Relaxed point defects in TaMnTi2Co4 (P4/mmm)

Each is one defect in a periodic cell, named by the atoms that it adds and removes. Nearby atoms may have rearranged, and its site needn't be the most stable one. Unless it was free, the lattice is the bulk crystal's, which may come from another functional.

One Ti vacancy (Co32Mn8Ta8Ti15, net moment 60.9 μB), relaxed in r2SCAN:
63
Lattice="0 8.4649 -5.9443 8.4649 0 -5.9443 0 -8.4649 -5.9443" pbc="T T T"
Co 8.456 -2.091 -16.351
Mn 6.347 -2.117 -14.853
Ti 8.446 0.067 -14.883
Ti 8.446 4.165 -14.883
Ti 8.449 -4.22 -14.847
Co 6.358 -4.235 -13.355
Co 4.23 -2.1 -13.356
Co 6.332 0.004 -13.365
Co 6.332 4.228 -13.365
Co 8.456 -2.145 -13.348
Co 8.455 2.116 -13.319
Co 8.456 6.376 -13.348
Ti 6.361 -6.349 -11.855
Ti 6.356 -2.128 -11.888
Ta 8.454 -0.011 -11.887
Ta 4.171 0.056 -11.887
Ti 6.331 2.116 -11.884
Ta 8.454 4.243 -11.887
Co 2.068 2.116 -11.843
Co 6.344 -4.206 -10.424
Co 4.229 -2.103 -10.412
Co 8.456 -2.142 -10.406
Co 2.129 -0.034 -10.376
Co 6.328 -0.006 -10.412
Co 4.211 2.116 -10.374
Co 8.456 2.116 -10.402
Co 6.328 4.238 -10.412
Co 2.129 4.266 -10.376
Mn 2.049 2.116 -9.001
Mn 2.113 -6.349 -8.901
Mn 6.381 -6.349 -8.945
Ti 4.229 -4.227 -8.918
Mn 2.106 -2.123 -8.906
Mn 6.347 -2.116 -8.909
Ti 4.23 -0.007 -8.907
Ti 8.449 -0.013 -8.902
Mn 6.333 2.116 -8.915
Ti 4.23 4.239 -8.907
Co 4.218 -6.349 -7.455
Co 8.458 2.116 -7.479
Co 2.104 -4.256 -7.442
Co 4.23 -2.133 -7.412
Co 2.102 0.006 -7.428
Co 6.358 0.002 -7.411
Co 4.225 2.116 -7.422
Co 2.102 4.226 -7.428
Ta 0.063 -8.307 -5.891
Ta 0.063 -4.391 -5.891
Ta 4.171 -4.289 -5.943
Ti 2.092 -2.136 -5.943
Ti 6.356 -2.105 -5.944
Ta 4.227 -0.005 -5.945
Ti 2.108 2.116 -5.948
Ta 4.227 4.237 -5.945
Ti 2.092 6.368 -5.943
Co 4.229 -2.13 -4.468
Co 2.105 -0.001 -4.463
Co 6.344 -0.027 -4.48
Co 4.229 2.116 -4.46
Co 2.105 4.233 -4.463
Mn 2.106 -2.11 -2.962
Ti 4.229 -0.006 -2.974
Co 2.104 0.023 -1.498

One Ta vacancy (Co32Mn8Ta7Ti16, net moment 60.2 μB), relaxed in r2SCAN:
63
Lattice="0 8.4649 -5.9443 8.4649 0 -5.9443 0 -8.4649 -5.9443" pbc="T T T"
Mn 6.351 -2.112 -14.847
Co 6.354 -4.246 -13.357
Co 4.218 -2.112 -13.357
Co 2.11 0.011 -13.359
Co 6.357 0.018 -13.383
Co 6.349 4.24 -13.365
Co 4.191 2.117 -13.343
Ta 4.248 -4.238 -11.882
Ti 6.356 -2.107 -11.894
Co 0 0.025 -11.868
Ta 4.217 0.011 -11.883
Ti 6.341 2.121 -11.875
Ti 6.419 6.413 -11.891
Ti 6.522 -6.437 -11.799
Ti 1.943 2.028 -11.799
Co 4.258 -6.348 -10.397
Co 2.116 -4.217 -10.409
Co 6.344 -4.211 -10.415
Co 0 -2.095 -10.396
Co 4.225 -2.113 -10.408
Co 2.157 -0.029 -10.39
Co 6.359 0.007 -10.397
Co 4.207 2.117 -10.397
Co 6.349 4.248 -10.409
Co 6.308 8.436 -10.39
Ti 0 0.155 -9.111
Ti 0 4.129 -8.967
Mn 2.119 -6.34 -8.908
Mn 6.346 -6.335 -8.906
Ti 0 -4.217 -8.907
Ti 4.226 -4.226 -8.908
Mn 2.114 -2.112 -8.903
Mn 6.353 -2.114 -8.914
Ti 4.246 0 -8.907
Mn 2.119 2.13 -8.906
Mn 6.346 2.124 -8.908
Ti 4.239 4.239 -8.908
Co 0 6.311 -7.454
Co 0 -6.33 -7.441
Co 2.111 -4.246 -7.413
Co 0 -2.087 -7.441
Co 4.247 -2.112 -7.413
Co 2.108 0.018 -7.439
Co 6.355 0.011 -7.415
Co 0 2.119 -7.388
Co 4.274 2.117 -7.399
Co 2.116 4.24 -7.421
Ta 0 0.006 -5.962
Ta 0 -4.247 -5.928
Ta 4.217 -4.238 -5.937
Ti 2.109 -2.107 -5.95
Ta 4.247 0.011 -5.939
Ti 2.124 2.121 -5.931
Ta 0 4.246 -5.945
Ti 2.046 6.413 -5.947
Co 2.121 -4.211 -4.471
Co 0 -2.102 -4.452
Co 4.24 -2.113 -4.464
Co 2.106 0.007 -4.453
Co 0 2.113 -4.45
Mn 2.112 -2.114 -2.97
Ti 4.219 0 -2.963
Ti 0 -0.005 -2.888

One Mn vacancy (Co32Mn7Ta8Ti16, net moment 57.9 μB), relaxed in r2SCAN:
63
Lattice="0 8.4649 -5.9443 8.4649 0 -5.9443 0 -8.4649 -5.9443" pbc="T T T"
Co 8.463 -2.104 -16.342
Ti 8.464 -4.222 -14.855
Mn 6.352 -2.112 -14.858
Co 8.463 -2.101 -13.381
Co 6.352 0.011 -13.381
Co 6.352 4.221 -13.381
Co 8.463 6.334 -13.381
Co 8.462 2.116 -13.322
Ta 8.459 -8.424 -11.877
Ta 8.459 -4.273 -11.877
Ta 4.24 -4.237 -11.887
Ti 6.355 -2.116 -11.894
Ta 4.219 0.006 -11.893
Ta 8.46 -0.006 -11.894
Ti 6.338 2.116 -11.882
Ta 8.46 4.238 -11.894
Ti 6.405 -6.349 -11.827
Ti 2.045 2.116 -11.751
Co 4.232 -6.349 -10.399
Co 6.337 -4.205 -10.408
Co 4.227 -2.112 -10.405
Co 8.463 -2.128 -10.397
Co 2.131 -0.027 -10.399
Co 6.343 0 -10.404
Co 4.218 2.116 -10.387
Co 6.343 4.233 -10.404
Co 6.337 8.437 -10.408
Ti 0.031 0.163 -8.982
Ti 0.031 4.07 -8.982
Mn 2.112 -6.349 -8.909
Mn 6.35 -6.349 -8.928
Ti 4.223 -4.23 -8.915
Mn 2.106 -2.117 -8.914
Mn 6.352 -2.121 -8.914
Ti 4.217 0.02 -8.912
Ti 8.464 -0.011 -8.911
Co 2.071 2.116 -8.944
Mn 6.348 2.116 -8.912
Ti 4.217 4.213 -8.912
Co 2.111 -8.457 -7.423
Co 4.205 -6.349 -7.415
Co 2.111 -4.24 -7.423
Co 4.229 -2.114 -7.429
Co 2.11 0.016 -7.445
Co 6.345 0.003 -7.431
Co 4.252 2.116 -7.422
Co 2.11 4.216 -7.445
Co 6.345 4.23 -7.431
Co 4.229 6.346 -7.429
Ti 2.104 -2.117 -5.95
Ti 2.122 2.116 -5.985
Ti 2.104 6.349 -5.95
Ta 4.219 -4.238 -5.949
Ti 6.355 -2.116 -5.95
Ta 4.24 0.004 -5.943
Co 2.131 -4.205 -4.455
Co 4.227 -2.12 -4.46
Co 2.112 0.004 -4.465
Co 0.001 2.116 -4.462
Co 2.112 4.228 -4.465
Mn 2.106 -2.116 -2.969
Ti 4.223 -0.002 -2.971
Co -0.001 2.116 -1.492

One Co vacancy (Co31Mn8Ta8Ti16, net moment 59 μB), relaxed in r2SCAN:
63
Lattice="0 8.4649 -5.9443 8.4649 0 -5.9443 0 -8.4649 -5.9443" pbc="T T T"
Mn 6.353 -2.116 -14.854
Co 6.349 -4.236 -13.37
Co 4.232 -2.116 -13.37
Co 2.116 0.003 -13.37
Co 6.353 0.009 -13.376
Co 6.353 4.224 -13.376
Ta 4.24 -4.236 -11.887
Ti 6.359 -2.119 -11.89
Ta 4.225 0.004 -11.887
Ti 6.344 2.116 -11.881
Ti 6.359 6.351 -11.89
Ti 6.398 -6.349 -11.832
Ti 2.066 2.116 -11.832
Co 4.241 -6.349 -10.395
Co 2.116 -4.232 -10.401
Co 6.337 -4.203 -10.407
Co 0 -2.11 -10.395
Co 4.232 -2.116 -10.402
Co 2.128 -0.03 -10.407
Co 6.349 0 -10.401
Co 4.224 2.116 -10.395
Co 6.349 4.233 -10.401
Co 6.337 8.435 -10.407
Ti 0 0.103 -8.964
Ti 0 4.129 -8.964
Mn 2.118 -6.349 -8.909
Mn 6.375 -6.349 -8.934
Ti 0 -4.224 -8.904
Ti 4.231 -4.231 -8.913
Mn 2.112 -2.116 -8.91
Mn 6.353 -2.117 -8.91
Ti 4.234 -0.002 -8.913
Mn 2.09 2.116 -8.934
Mn 6.347 2.116 -8.909
Ti 4.234 4.234 -8.913
Mn 2.112 6.348 -8.91
Ti 4.231 8.463 -8.913
Co 4.218 -6.349 -7.42
Co 2.116 -4.236 -7.425
Co 0 -2.11 -7.427
Co 4.232 -2.116 -7.425
Co 2.112 0.009 -7.432
Co 6.349 0.003 -7.425
Co 0 2.116 -7.379
Co 4.247 2.116 -7.42
Co 2.112 4.224 -7.432
Co 0 6.343 -7.427
Ta 0 -8.415 -5.916
Ta 0 -4.283 -5.916
Ta 4.225 -4.236 -5.943
Ti 2.106 -2.119 -5.946
Ta 0 -0.004 -5.945
Ta 4.24 0.004 -5.943
Ti 2.121 2.116 -5.936
Ta 0 4.236 -5.945
Ti 2.106 6.351 -5.946
Co 2.128 -4.203 -4.463
Co 0 -2.122 -4.451
Co 4.232 -2.116 -4.457
Co 2.116 0 -4.457
Co 0 2.116 -4.452
Ti 0 -0.009 -2.96
Co 0 2.116 -1.491
